Relaxed structures: I-42m Ag2ZnSnS4(001) on P4/nmm LaCuOSe(102)

3 cells of Ag2ZnSnS4(001) on 2 of LaCuOSe(102), with [1-10] along [010]; the film is strained by +4.9% and +3.0% in the plane and −5.3% along its normal. The learned potential PET-MAD placed the film on the substrate, for up to three pairs of terminations. DFT then relaxed up to 6 Å on each side of the interface, with the rest of the substrate held and the rest of the film rigid, and the same atoms of each slab alone.

The interface (24 Ag, 28 Cu, 28 La, 28 O, 48 S, 28 Se, 12 Sn and 12 Zn atoms), relaxed in r2SCAN+rVV10:
208
Lattice="-8.0851 0 0 -4.0426 -11.9122 0 0 0 56" pbc="T T F"
O -8.085 -10.513 7.027
O -4.043 -10.513 7.027
Se -8.086 -2.017 7.386
Se -4.043 -2.017 7.386
Cu -8.084 -4.402 7.545
Cu -4.041 -4.402 7.545
La -8.087 -8.292 7.704
La -4.044 -8.292 7.704
La -10.111 -11.425 7.776
La -6.068 -11.425 7.776
Se -6.064 -5.675 7.783
Se -2.022 -5.675 7.783
O -10.107 -9.166 8.471
O -6.065 -9.166 8.471
Cu -6.062 -3.044 8.471
Cu -2.02 -3.044 8.471
Cu -8.08 -1.849 9.85
Cu -4.037 -1.849 9.85
O -8.086 -7.809 9.954
O -4.043 -7.809 9.954
Se -8.084 -11.301 10.41
Se -4.041 -11.301 10.41
La -8.086 -5.504 10.577
La -4.044 -5.504 10.577
La -10.108 -8.705 10.824
La -6.066 -8.705 10.824
Se -6.061 -2.913 10.935
Se -2.019 -2.913 10.935
O -10.106 -6.419 11.408
O -6.064 -6.419 11.408
Cu -6.061 -0.474 11.388
Cu -2.018 -0.474 11.388
Cu -8.085 -10.975 12.885
Cu -4.043 -10.975 12.885
O -8.085 -5.019 12.885
O -4.043 -5.019 12.885
Se -8.085 -8.524 13.371
Se -4.043 -8.524 13.371
La -8.085 -2.74 13.531
La -4.043 -2.74 13.531
La -6.064 -5.927 13.724
La -2.021 -5.927 13.724
Se -6.064 -0.143 13.883
Se -2.021 -0.143 13.883
Cu -10.106 -9.603 14.369
Cu -6.064 -9.603 14.369
O -6.064 -3.647 14.369
O -2.021 -3.647 14.369
Cu -8.085 -8.231 15.854
Cu -4.043 -8.231 15.854
O -8.085 -2.275 15.854
O -4.043 -2.275 15.854
Se -8.085 -5.78 16.34
Se -4.043 -5.78 16.34
La -8.085 -11.908 16.5
La -4.043 -11.908 16.5
La -6.064 -3.183 16.692
La -2.021 -3.183 16.692
Se -10.106 -9.311 16.852
Se -6.064 -9.311 16.852
Cu -10.106 -6.86 17.338
Cu -6.064 -6.86 17.338
O -6.064 -0.903 17.338
O -2.021 -0.903 17.338
O -8.085 -11.444 18.823
O -4.043 -11.444 18.823
Cu -8.085 -5.488 18.823
Cu -4.043 -5.488 18.823
Se -8.085 -3.036 19.309
Se -4.043 -3.036 19.309
La -8.085 -9.164 19.468
La -4.043 -9.164 19.468
La -6.064 -0.439 19.661
La -2.021 -0.439 19.661
Se -10.106 -6.567 19.82
Se -6.064 -6.567 19.82
O -10.106 -10.072 20.307
O -6.064 -10.072 20.307
Cu -6.064 -4.116 20.307
Cu -2.021 -4.116 20.307
O -8.093 -8.676 21.794
O -4.049 -8.679 21.792
Cu -8.062 -2.782 21.787
Cu -4.022 -2.793 21.786
Se -8.048 -0.311 22.231
Se -4.002 -0.305 22.225
La -8.085 -6.43 22.531
La -4.045 -6.439 22.514
La -10.113 -9.585 22.617
La -6.073 -9.582 22.619
Se -6.052 -3.884 22.817
Se -2.003 -3.865 22.814
Cu -6 -1.454 23.078
Cu -1.968 -1.424 23.177
O -10.11 -7.332 23.36
O -6.075 -7.331 23.362
Cu -4.174 -0.137 24.666
Cu -0.18 -0.094 24.669
O -8.063 -6 24.909
O -4.039 -6.019 24.878
Se -8.235 -9.501 25.319
Se -4.204 -9.495 25.292
La -4 -3.77 25.465
Cu -10.302 -10.687 25.584
Cu -6.252 -10.708 25.588
La -8.113 -3.77 25.597
Se -6.204 -1.238 25.601
La -10.097 -6.888 25.746
Se -2.132 -1.243 25.679
La -6.047 -6.859 25.754
O -2.024 -4.649 26.234
O -6.013 -4.589 26.299
Ag -9.008 -11.886 27.48
Ag -5.075 -11.819 27.633
Ag -5.726 -2.808 28.078
S -7.813 -7.084 28.44
S -3.738 -7.013 28.453
S -3.412 -3.098 28.688
S -8.057 -3 28.696
S -11.188 -11.053 28.771
S -7.227 -10.997 28.845
Zn -7.598 -8.894 29.945
Sn -3.537 -8.934 29.933
Sn -7.78 -5.131 29.905
Zn -3.675 -5.138 29.9
Zn -7.469 -1.102 30.058
Sn -3.394 -1.139 30.139
S -5.701 -5.066 31.218
S -9.568 -8.994 31.285
S -5.587 -9.004 31.273
S -9.796 -5.105 31.297
S -5.491 -1.113 31.384
S -1.33 -1.087 31.422
Ag -9.621 -11.017 32.882
Ag -5.575 -11.022 32.901
Ag -9.617 -7.051 32.901
Ag -5.579 -7.046 32.882
Ag -5.575 -3.08 32.901
Ag -1.536 -3.075 32.882
S -7.606 -11.062 34.411
S -11.635 -10.983 34.411
S -3.563 -7.091 34.411
S -7.593 -7.012 34.411
S -7.606 -3.12 34.411
S -3.55 -3.042 34.411
Zn -3.558 -9.037 35.749
Zn -7.601 -5.066 35.749
Zn -3.558 -1.095 35.749
Sn -7.603 -9.037 35.763
Sn -3.56 -5.066 35.763
Sn -7.603 -1.095 35.763
S -9.667 -9.04 37.074
S -5.536 -9.026 37.071
S -9.579 -5.055 37.071
S -5.625 -5.069 37.074
S -5.536 -1.084 37.071
S -1.582 -1.099 37.074
Ag -5.579 -11.017 38.636
Ag -9.621 -7.046 38.636
Ag -5.579 -3.075 38.636
Ag -9.617 -11.022 38.655
Ag -5.575 -7.051 38.655
Ag -1.532 -3.08 38.655
S -11.648 -11.062 40.165
S -7.593 -10.983 40.165
S -7.606 -7.091 40.165
S -3.55 -7.012 40.165
S -3.563 -3.12 40.165
S -7.593 -3.042 40.165
Zn -7.601 -9.037 41.503
Sn -3.56 -9.037 41.517
Sn -7.603 -5.066 41.517
Zn -3.558 -5.066 41.503
Zn -7.601 -1.095 41.503
Sn -3.56 -1.095 41.517
S -9.579 -9.026 42.825
S -5.625 -9.04 42.828
S -9.667 -5.069 42.828
S -5.536 -5.055 42.825
S -5.625 -1.099 42.828
S -1.494 -1.084 42.825
Ag -9.621 -11.017 44.39
Ag -5.575 -11.022 44.409
Ag -9.617 -7.051 44.409
Ag -5.579 -7.046 44.39
Ag -5.575 -3.08 44.409
Ag -1.536 -3.075 44.39
S -7.625 -11.053 45.926
S -11.613 -10.955 45.926
S -3.583 -7.082 45.926
S -7.571 -6.985 45.926
S -7.625 -3.111 45.926
S -3.528 -3.014 45.926
Sn -7.601 -9.019 47.278
Zn -3.558 -9.02 47.312
Zn -7.601 -5.049 47.312
Sn -3.559 -5.048 47.278
Sn -7.602 -1.078 47.278
Zn -3.558 -1.078 47.312
S -5.567 -9.321 48.644
S -9.636 -8.707 48.644
S -9.609 -5.351 48.644
S -5.594 -4.736 48.644
S -5.567 -1.38 48.644
S -1.551 -0.765 48.644
Ag -9.63 -11 48.993
Ag -5.587 -7.029 48.993
Ag -1.545 -3.059 48.993

The strained slab of I-42m Ag2ZnSnS4(001) alone (24 Ag, 48 S, 12 Sn and 12 Zn atoms), relaxed in r2SCAN+rVV10:
96
Lattice="-8.0851 0 0 -4.0426 -11.9122 0 0 0 34.56" pbc="T T F"
Ag -5.576 -11.017 6.875
Ag -9.619 -7.046 6.874
Ag -5.576 -3.076 6.874
S -7.312 -7.06 7.249
S -3.84 -7.028 7.249
S -7.883 -3.058 7.249
S -3.269 -3.09 7.249
S -11.355 -11.032 7.25
S -7.883 -10.999 7.25
Zn -7.596 -9.03 8.599
Sn -3.556 -9.03 8.647
Sn -7.598 -5.059 8.647
Zn -3.553 -5.059 8.599
Zn -7.596 -1.089 8.599
Sn -3.556 -1.089 8.647
S -5.617 -9.051 9.972
S -9.578 -9.007 9.97
S -9.659 -5.08 9.972
S -5.535 -5.036 9.97
S -5.617 -1.11 9.972
S -1.493 -1.065 9.97
Ag -9.619 -11.011 11.538
Ag -5.576 -7.04 11.538
Ag -1.533 -3.069 11.538
Ag -5.572 -11.016 11.557
Ag -9.615 -7.045 11.557
Ag -5.572 -3.074 11.557
S -7.603 -11.056 13.068
S -11.632 -10.977 13.068
S -3.561 -7.085 13.068
S -7.59 -7.006 13.068
S -7.603 -3.115 13.068
S -3.547 -3.036 13.068
Sn -7.6 -9.031 14.42
Zn -3.556 -9.031 14.406
Zn -7.598 -5.06 14.406
Sn -3.558 -5.06 14.42
Sn -7.6 -1.089 14.42
Zn -3.556 -1.089 14.406
S -9.664 -9.034 15.73
S -5.534 -9.02 15.727
S -5.622 -5.064 15.73
S -9.576 -5.049 15.727
S -5.534 -1.079 15.727
S -1.579 -1.093 15.73
Ag -9.615 -11.016 17.311
Ag -5.576 -11.011 17.293
Ag -9.619 -7.04 17.293
Ag -5.572 -7.045 17.311
Ag -5.576 -3.069 17.293
Ag -1.53 -3.074 17.311
S -11.646 -11.056 18.822
S -7.59 -10.977 18.822
S -7.603 -7.085 18.822
S -3.547 -7.006 18.822
S -3.561 -3.115 18.822
S -7.59 -3.036 18.822
Zn -7.598 -9.031 20.16
Sn -3.558 -9.031 20.174
Sn -7.6 -5.06 20.174
Zn -3.556 -5.06 20.16
Zn -7.598 -1.089 20.16
Sn -3.558 -1.089 20.174
S -9.576 -9.02 21.481
S -5.622 -9.034 21.484
S -9.664 -5.064 21.484
S -5.534 -5.049 21.481
S -5.622 -1.093 21.484
S -1.491 -1.079 21.481
Ag -9.619 -11.011 23.047
Ag -5.576 -7.04 23.047
Ag -1.533 -3.069 23.047
Ag -5.572 -11.016 23.066
Ag -9.615 -7.045 23.066
Ag -5.572 -3.074 23.066
S -7.622 -11.047 24.583
S -11.611 -10.95 24.582
S -3.58 -7.077 24.583
S -7.568 -6.979 24.582
S -7.622 -3.106 24.583
S -3.526 -3.008 24.582
Sn -7.599 -9.013 25.935
Sn -3.556 -5.043 25.935
Sn -7.599 -1.072 25.935
Zn -3.556 -9.014 25.969
Zn -7.598 -5.043 25.969
Zn -3.556 -1.072 25.969
S -5.564 -9.316 27.301
S -9.634 -8.701 27.301
S -9.607 -5.345 27.301
S -5.591 -4.731 27.301
S -5.564 -1.374 27.301
S -1.549 -0.76 27.301
Ag -9.627 -10.994 27.65
Ag -5.585 -7.023 27.65
Ag -1.542 -3.053 27.65
